Relaxed structures: P63mc ZnS(10-10) [4H polytype] on P-3m1 SnS2(0001)

1 cell of ZnS(10-10) on 4 of SnS2(0001), with [1-210] along [11-20]; the film is strained by +2.1% and −3.5% in the plane and +0.9% along its normal. The learned potential PET-MAD placed the film on the substrate, for up to three pairs of terminations. DFT then relaxed up to 6 Å on each side of the interface, with the rest of the substrate held and the rest of the film rigid, and the same atoms of each slab alone.

The strained slab of P63mc ZnS(10-10) [4H polytype] alone (24 S and 24 Zn atoms), relaxed in r2SCAN+rVV10:
48
Lattice="3.6639 0 0 0 12.6923 0 0 0 33.6" pbc="T T F"
S 3.656 11.237 7.19
Zn 3.655 9.211 7.926
Zn 1.824 12.094 8.301
S 1.824 1.681 8.364
S 1.824 7.983 8.51
Zn 1.823 5.808 9.079
Zn 3.656 2.125 9.57
S 3.655 4.698 9.675
S 1.825 11.155 10.615
Zn 1.824 8.875 10.784
S 3.658 1.567 11.84
S 3.656 7.912 11.823
Zn 3.657 11.923 11.808
Zn 3.656 5.564 11.868
Zn 1.826 2.388 12.963
S 1.824 4.731 12.973
Zn 3.658 8.732 14.009
S 3.658 11.076 13.997
S 1.827 1.557 15.138
Zn 1.824 5.559 15.145
S 1.826 7.901 15.15
Zn 1.826 11.906 15.14
Zn 3.658 2.388 16.278
S 3.656 4.731 16.289
Zn 1.826 8.732 17.324
S 1.827 11.076 17.313
S 3.659 1.557 18.454
Zn 3.656 5.559 18.461
S 3.658 7.901 18.465
Zn 3.658 11.906 18.455
Zn 1.826 2.388 19.594
S 1.824 4.731 19.605
Zn 3.658 8.732 20.64
S 3.658 11.076 20.628
Zn 1.826 11.923 21.722
S 1.826 1.571 21.784
Zn 1.825 5.569 21.784
S 1.825 7.91 21.765
Zn 3.657 2.523 22.831
S 3.656 4.81 22.985
S 1.823 11.039 23.915
Zn 1.825 8.471 24.027
Zn 3.654 12.147 24.507
S 3.657 1.626 25.095
S 3.656 8.025 25.229
Zn 3.657 5.744 25.285
Zn 1.824 2.859 25.681
S 1.825 4.887 26.392
